Relaxed surfaces of UMg3N4 (Cmmm)

Miller indices refer to the conventional cell with roughly a = 8.7 Å, b = 6.4 Å, c = 3.3 Å. A slab's termination, or an adsorbate's site, needn't be the most stable one. Unless it was free, the lattice is the bulk crystal's, which may come from another functional.

A (021) slab (15 Mg, 20 N and 5 U atoms), relaxed in r2SCAN:
40
Lattice="6.3345 0 0 0.4847 6.3159 0 0 0 24.7724" pbc="T T F"
U 5.051 4.679 7.626
N 6.397 3.136 7.74
N 3.617 6.139 7.74
N 6.629 6.139 7.825
Mg 1.415 1.31 7.927
Mg 4.753 1.457 7.895
N 3.442 3.188 7.859
Mg 1.816 4.627 7.895
N 4.916 4.553 9.958
N 1.553 1.439 10.119
N 4.625 1.496 10.091
U 3.261 3.02 10.07
Mg 6.398 3.01 10.072
N 1.846 4.496 10.091
Mg 3.49 6.149 10.072
Mg 6.587 6.101 10.098
N 3.143 2.911 12.348
U 1.448 1.341 12.386
Mg 4.615 1.341 12.386
N 6.396 2.838 12.386
Mg 1.69 4.499 12.386
Mg 4.858 4.499 12.386
N 6.572 6.087 12.425
N 3.319 6.16 12.386
N 1.342 1.243 14.653
N 4.606 1.186 14.682
Mg 6.225 2.849 14.7
Mg 3.128 2.897 14.675
N 1.535 4.502 14.682
Mg 3.317 5.989 14.7
U 6.454 5.978 14.702
N 4.799 4.445 14.815
Mg 1.481 1.372 16.846
Mg 4.478 1.225 16.877
N 3.086 2.859 16.947
Mg 1.564 4.371 16.877
N 6.273 5.81 16.914
N 6.098 2.859 17.032
N 3.318 5.862 17.032
U 4.664 4.319 17.146
